Relaxed surfaces of SrLiAs (Pnma)

Miller indices refer to the conventional cell with roughly a = 7.7 Å, b = 4.5 Å, c = 8.1 Å. A slab's termination, or an adsorbate's site, needn't be the most stable one. Unless it was free, the lattice is the bulk crystal's, which may come from another functional.

A (210) slab with NH added as an adsorbate (As12HLi12NSr12), relaxed in RPBE with the first 20 atoms held:
38
Lattice="8.3337 0 0 0 11.9445 0 0 0 23.0707" pbc="T T F"
As 5.12 0.43 6.643
As 7.38 6.402 6.643
Sr 6.724 3.255 6.661
Sr 5.776 9.227 6.661
Li 7.609 0.056 7.373
Li 4.892 6.029 7.373
Li 3.521 2.279 7.521
Li 0.646 8.252 7.521
Sr 1.594 5.18 8.034
Sr 2.573 11.152 8.034
As 0.855 1.986 8.209
As 3.312 7.958 8.209
As 4.868 4.009 9.24
As 7.633 9.981 9.24
Sr 5.815 0.813 9.689
Sr 6.685 6.786 9.689
Li 7.801 3.309 10.165
Li 4.7 9.282 10.165
Li 0.533 0.164 10.406
Li 3.634 6.136 10.406
Sr 2.508 2.61 10.85
Sr 1.646 8.648 10.877
As 3.414 11.424 11.268
As 0.736 5.414 11.355
As 7.448 1.501 12.348
As 5.02 7.468 12.361
Sr 5.777 4.269 12.459
Sr 6.757 10.27 12.555
Li 7.673 7.173 13.065
Li 4.77 1.132 13.23
Li 0.638 3.406 13.175
Li 3.442 9.445 13.166
As 3.12 3.153 13.922
As 0.948 9.001 13.932
Sr 1.647 0.218 13.996
Sr 2.536 6.298 13.95
N 3.618 1.448 14.792
H 4.016 1.694 15.704

A (210) slab with NH added as an adsorbate (As12HLi12NSr12), relaxed in RPBE with the first 20 atoms held:
38
Lattice="8.3337 0 0 0 11.9445 0 0 0 23.0707" pbc="T T F"
As 5.12 0.43 6.643
As 7.38 6.402 6.643
Sr 6.724 3.255 6.661
Sr 5.776 9.227 6.661
Li 7.609 0.056 7.373
Li 4.892 6.029 7.373
Li 3.521 2.279 7.521
Li 0.646 8.252 7.521
Sr 1.594 5.18 8.034
Sr 2.573 11.152 8.034
As 0.855 1.986 8.209
As 3.312 7.958 8.209
As 4.868 4.009 9.24
As 7.633 9.981 9.24
Sr 5.815 0.813 9.689
Sr 6.685 6.786 9.689
Li 7.801 3.309 10.165
Li 4.7 9.282 10.165
Li 0.533 0.164 10.406
Li 3.634 6.136 10.406
Sr 2.531 2.671 10.842
Sr 1.664 8.615 10.889
As 0.745 5.431 11.334
As 3.435 11.433 11.33
As 5.029 7.513 12.299
As 7.498 1.475 12.372
Sr 6.757 10.204 12.514
Sr 5.722 4.292 12.699
Li 4.863 1.106 12.968
Li 7.719 7.15 13.053
Li 0.686 3.433 13.157
Li 3.456 9.393 13.195
Sr 1.564 0.119 13.93
As 0.957 9.012 13.943
As 3.189 2.844 13.954
Sr 2.642 6.191 13.964
N 4.192 4.381 14.681
H 4.473 4.101 15.627

A (210) slab with NH added as an adsorbate (As12HLi12NSr12), relaxed in RPBE with the first 20 atoms held:
38
Lattice="8.3337 0 0 0 11.9445 0 0 0 23.0707" pbc="T T F"
As 5.12 0.43 6.643
As 7.38 6.402 6.643
Sr 6.724 3.255 6.661
Sr 5.776 9.227 6.661
Li 7.609 0.056 7.373
Li 4.892 6.029 7.373
Li 3.521 2.279 7.521
Li 0.646 8.252 7.521
Sr 1.594 5.18 8.034
Sr 2.573 11.152 8.034
As 0.855 1.986 8.209
As 3.312 7.958 8.209
As 4.868 4.009 9.24
As 7.633 9.981 9.24
Sr 5.815 0.813 9.689
Sr 6.685 6.786 9.689
Li 7.801 3.309 10.165
Li 4.7 9.282 10.165
Li 0.533 0.164 10.406
Li 3.634 6.136 10.406
Sr 2.522 2.666 10.884
Sr 1.578 8.575 10.937
As 0.713 5.436 11.316
As 3.455 11.369 11.329
As 4.917 7.614 12.301
As 7.469 1.477 12.362
Sr 6.776 10.286 12.538
Sr 5.771 4.247 12.674
Li 4.775 1.161 13.041
Li 0.719 3.431 13.182
Li 3.321 9.482 13.227
Li 7.571 7.018 13.296
N 5.553 6.428 13.797
As 3.163 2.974 13.933
Sr 2.726 6.142 13.949
Sr 1.563 0.238 13.95
As 0.901 8.999 13.989
H 5.602 7.04 14.623

A (210) slab with NH added as an adsorbate (As12HLi12NSr12), relaxed in RPBE with the first 20 atoms held:
38
Lattice="8.3337 0 0 0 11.9445 0 0 0 23.0707" pbc="T T F"
As 5.12 0.43 6.643
As 7.38 6.402 6.643
Sr 6.724 3.255 6.661
Sr 5.776 9.227 6.661
Li 7.609 0.056 7.373
Li 4.892 6.029 7.373
Li 3.521 2.279 7.521
Li 0.646 8.252 7.521
Sr 1.594 5.18 8.034
Sr 2.573 11.152 8.034
As 0.855 1.986 8.209
As 3.312 7.958 8.209
As 4.868 4.009 9.24
As 7.633 9.981 9.24
Sr 5.815 0.813 9.689
Sr 6.685 6.786 9.689
Li 7.801 3.309 10.165
Li 4.7 9.282 10.165
Li 0.533 0.164 10.406
Li 3.634 6.136 10.406
Sr 2.5 2.713 10.914
Sr 1.635 8.62 10.97
As 0.679 5.436 11.335
As 3.444 11.475 11.363
As 7.523 1.516 12.303
As 4.954 7.442 12.333
Sr 5.755 4.286 12.515
Sr 6.57 10.258 12.695
Li 7.624 7.178 13.047
Li 5.022 1.227 13.087
Li 0.725 3.391 13.231
N 4.218 11.18 13.232
Li 3.459 9.379 13.527
H 3.938 0.004 13.874
Sr 1.529 0.141 13.927
As 3.231 3.014 13.926
Sr 2.515 6.154 13.91
As 0.873 8.976 13.979

A (210) slab with NH added as an adsorbate (As12HLi12NSr12, net moment 1.1 μB), relaxed in RPBE with the first 20 atoms held:
38
Lattice="8.3337 0 0 0 11.9445 0 0 0 23.0707" pbc="T T F"
As 5.12 0.43 6.643
As 7.38 6.402 6.643
Sr 6.724 3.255 6.661
Sr 5.776 9.227 6.661
Li 7.609 0.056 7.373
Li 4.892 6.029 7.373
Li 3.521 2.279 7.521
Li 0.646 8.252 7.521
Sr 1.594 5.18 8.034
Sr 2.573 11.152 8.034
As 0.855 1.986 8.209
As 3.312 7.958 8.209
As 4.868 4.009 9.24
As 7.633 9.981 9.24
Sr 5.815 0.813 9.689
Sr 6.685 6.786 9.689
Li 7.801 3.309 10.165
Li 4.7 9.282 10.165
Li 0.533 0.164 10.406
Li 3.634 6.136 10.406
Sr 1.667 8.585 10.938
Sr 2.459 2.747 10.987
As 0.888 5.473 10.995
As 3.47 11.417 11.365
As 7.52 1.484 12.334
As 4.928 7.51 12.335
Sr 6.696 10.201 12.484
Li 4.881 1.258 13.002
Sr 6.015 4.47 12.96
Li 3.408 9.296 13.362
Li 0.445 3.444 13.847
Sr 1.607 0.187 13.893
As 3.197 3 14.011
Sr 1.954 6.051 13.983
Li 7.378 7.11 13.964
As 0.882 9.107 13.963
N 7.925 5.197 14.372
H 7.735 5.094 15.388

A (101) slab with NH added as an adsorbate (As16HLi16NSr16), relaxed in RPBE with the first 30 atoms held:
50
Lattice="9.1087 0 0 0 11.3645 0 0 0 24.7168" pbc="T T F"
Sr 3.416 2.084 6.386
Sr 7.97 2.084 6.386
Sr 1.139 8.239 6.717
Sr 5.693 8.239 6.717
As 1.139 11.242 6.726
As 5.693 11.242 6.726
Li 3.416 5.569 7.242
Li 7.97 5.569 7.242
As 1.139 4.302 7.449
As 5.693 4.302 7.449
Li 3.416 10.643 7.83
Li 7.97 10.643 7.83
Li 1.139 1.608 8.739
Li 5.693 1.608 8.739
As 3.416 7.867 8.847
As 7.97 7.867 8.847
Li 1.139 6.385 9.386
Li 5.693 6.385 9.386
Sr 3.416 4.117 9.9
Sr 7.97 4.117 9.9
Sr 1.139 10.09 10.059
Sr 5.693 10.09 10.059
As 3.416 0.988 10.248
As 7.97 0.988 10.248
As 1.139 5.123 11.969
As 5.693 5.123 11.969
Sr 3.416 7.386 12.157
Sr 7.97 7.386 12.157
Sr 1.139 1.994 12.317
Sr 5.693 1.994 12.317
Li 3.416 11.055 12.692
Li 7.971 11.114 12.763
As 1.16 9.648 13.307
As 5.672 9.649 13.308
Li 7.97 4.535 13.441
Li 3.415 4.654 13.483
Li 1.153 6.985 14.415
Li 5.678 6.985 14.415
As 3.416 1.942 14.598
As 7.97 1.765 14.86
Li 5.436 0.536 15.149
Li 1.398 0.536 15.152
As 7.97 6.373 15.445
Sr 7.97 9.454 15.428
As 3.416 6.251 15.51
Sr 3.416 9.316 15.535
Sr 1.059 4.168 15.793
Sr 5.773 4.168 15.794
N 3.414 0.465 15.991
H 3.414 0.949 16.899

A (101) slab with NH added as an adsorbate (As16HLi16NSr16, net moment 0.8 μB), relaxed in RPBE with the first 30 atoms held:
50
Lattice="9.1087 0 0 0 11.3645 0 0 0 24.7168" pbc="T T F"
Sr 3.416 2.084 6.386
Sr 7.97 2.084 6.386
Sr 1.139 8.239 6.717
Sr 5.693 8.239 6.717
As 1.139 11.242 6.726
As 5.693 11.242 6.726
Li 3.416 5.569 7.242
Li 7.97 5.569 7.242
As 1.139 4.302 7.449
As 5.693 4.302 7.449
Li 3.416 10.643 7.83
Li 7.97 10.643 7.83
Li 1.139 1.608 8.739
Li 5.693 1.608 8.739
As 3.416 7.867 8.847
As 7.97 7.867 8.847
Li 1.139 6.385 9.386
Li 5.693 6.385 9.386
Sr 3.416 4.117 9.9
Sr 7.97 4.117 9.9
Sr 1.139 10.09 10.059
Sr 5.693 10.09 10.059
As 3.416 0.988 10.248
As 7.97 0.988 10.248
As 1.139 5.123 11.969
As 5.693 5.123 11.969
Sr 3.416 7.386 12.157
Sr 7.97 7.386 12.157
Sr 1.139 1.994 12.317
Sr 5.693 1.994 12.317
Li 3.399 11.037 12.826
Li 7.987 11.037 12.828
As 1.139 9.52 13.113
Li 3.396 4.474 13.422
Li 7.991 4.474 13.423
As 5.694 9.698 13.382
Li 1.139 6.894 14.261
Li 5.694 7.226 14.598
As 3.429 1.954 14.676
As 7.959 1.954 14.677
Li 5.694 0.554 14.979
As 3.403 6.274 15.391
As 7.984 6.274 15.393
Li 1.14 0.626 15.642
Sr 5.693 4.112 15.699
Sr 3.07 9.427 15.733
Sr 8.32 9.426 15.736
Sr 1.14 4.101 15.774
N 1.142 10.384 16.756
H 1.141 10.591 17.768

A (101) slab with NH added as an adsorbate (As16HLi16NSr16), relaxed in RPBE with the first 30 atoms held:
50
Lattice="9.1087 0 0 0 11.3645 0 0 0 24.7168" pbc="T T F"
Sr 3.416 2.084 6.386
Sr 7.97 2.084 6.386
Sr 1.139 8.239 6.717
Sr 5.693 8.239 6.717
As 1.139 11.242 6.726
As 5.693 11.242 6.726
Li 3.416 5.569 7.242
Li 7.97 5.569 7.242
As 1.139 4.302 7.449
As 5.693 4.302 7.449
Li 3.416 10.643 7.83
Li 7.97 10.643 7.83
Li 1.139 1.608 8.739
Li 5.693 1.608 8.739
As 3.416 7.867 8.847
As 7.97 7.867 8.847
Li 1.139 6.385 9.386
Li 5.693 6.385 9.386
Sr 3.416 4.117 9.9
Sr 7.97 4.117 9.9
Sr 1.139 10.09 10.059
Sr 5.693 10.09 10.059
As 3.416 0.988 10.248
As 7.97 0.988 10.248
As 1.139 5.123 11.969
As 5.693 5.123 11.969
Sr 3.416 7.386 12.157
Sr 7.97 7.386 12.157
Sr 1.139 1.994 12.317
Sr 5.693 1.994 12.317
Li 3.416 11.084 12.761
Li 7.97 11.075 12.851
Li 3.415 4.483 13.446
As 1.148 9.552 13.364
As 5.684 9.554 13.363
Li 7.97 4.465 13.617
Li 1.065 6.744 14.407
Li 5.765 6.745 14.407
As 3.416 1.693 14.729
As 7.97 1.748 14.779
Li 1.098 0.524 14.954
Li 5.733 0.523 14.953
As 3.414 6.308 15.522
Sr 7.97 9.208 15.523
Sr 3.416 9.427 15.476
As 7.969 6.194 15.603
Sr 1.277 3.987 16.038
Sr 5.553 3.986 16.033
N 3.417 4.955 16.999
H 3.419 5.527 17.853

A (101) slab with NH added as an adsorbate (As16HLi16NSr16), relaxed in RPBE with the first 30 atoms held:
50
Lattice="9.1087 0 0 0 11.3645 0 0 0 24.7168" pbc="T T F"
Sr 3.416 2.084 6.386
Sr 7.97 2.084 6.386
Sr 1.139 8.239 6.717
Sr 5.693 8.239 6.717
As 1.139 11.242 6.726
As 5.693 11.242 6.726
Li 3.416 5.569 7.242
Li 7.97 5.569 7.242
As 1.139 4.302 7.449
As 5.693 4.302 7.449
Li 3.416 10.643 7.83
Li 7.97 10.643 7.83
Li 1.139 1.608 8.739
Li 5.693 1.608 8.739
As 3.416 7.867 8.847
As 7.97 7.867 8.847
Li 1.139 6.385 9.386
Li 5.693 6.385 9.386
Sr 3.416 4.117 9.9
Sr 7.97 4.117 9.9
Sr 1.139 10.09 10.059
Sr 5.693 10.09 10.059
As 3.416 0.988 10.248
As 7.97 0.988 10.248
As 1.139 5.123 11.969
As 5.693 5.123 11.969
Sr 3.416 7.386 12.157
Sr 7.97 7.386 12.157
Sr 1.139 1.994 12.317
Sr 5.693 1.994 12.317
Li 3.434 11.092 12.777
Li 7.99 11.083 12.81
As 1.169 9.677 13.312
Li 3.35 4.474 13.408
Li 7.966 4.525 13.43
As 5.76 9.643 13.364
Li 5.745 7.041 14.461
As 3.447 1.843 14.774
As 7.995 1.843 14.768
Li 1.212 7.15 14.809
Li 1.153 0.583 14.948
Li 5.757 0.555 14.952
As 7.961 6.248 15.464
As 3.511 6.269 15.509
Sr 8.09 9.268 15.529
Sr 3.439 9.461 15.529
Sr 1.106 4.05 15.708
Sr 5.783 4.028 15.812
N 2.329 7.591 16.454
H 2.005 7.122 17.306

A (101) slab with NH added as an adsorbate (As16HLi16NSr16), relaxed in RPBE with the first 30 atoms held:
50
Lattice="9.1087 0 0 0 11.3645 0 0 0 24.7168" pbc="T T F"
Sr 3.416 2.084 6.386
Sr 7.97 2.084 6.386
Sr 1.139 8.239 6.717
Sr 5.693 8.239 6.717
As 1.139 11.242 6.726
As 5.693 11.242 6.726
Li 3.416 5.569 7.242
Li 7.97 5.569 7.242
As 1.139 4.302 7.449
As 5.693 4.302 7.449
Li 3.416 10.643 7.83
Li 7.97 10.643 7.83
Li 1.139 1.608 8.739
Li 5.693 1.608 8.739
As 3.416 7.867 8.847
As 7.97 7.867 8.847
Li 1.139 6.385 9.386
Li 5.693 6.385 9.386
Sr 3.416 4.117 9.9
Sr 7.97 4.117 9.9
Sr 1.139 10.09 10.059
Sr 5.693 10.09 10.059
As 3.416 0.988 10.248
As 7.97 0.988 10.248
As 1.139 5.123 11.969
As 5.693 5.123 11.969
Sr 3.416 7.386 12.157
Sr 7.97 7.386 12.157
Sr 1.139 1.994 12.317
Sr 5.693 1.994 12.317
Li 3.452 11.057 12.746
Li 7.993 10.984 12.958
As 1.196 9.633 13.26
Li 3.315 4.498 13.441
Li 7.978 4.464 13.444
As 5.775 9.564 13.366
Li 1.183 6.752 14.492
Li 5.748 7.068 14.571
As 7.999 1.837 14.739
As 3.443 1.762 14.813
Li 5.868 0.4 14.932
Li 1.116 0.5 14.902
As 7.91 6.035 15.513
Sr 3.459 9.452 15.488
As 3.385 6.324 15.627
Sr 5.733 3.896 15.803
Sr 8.667 8.857 15.817
Sr 1.077 3.867 15.855
N 1.955 7.663 16.269
H 1.677 7.225 17.158
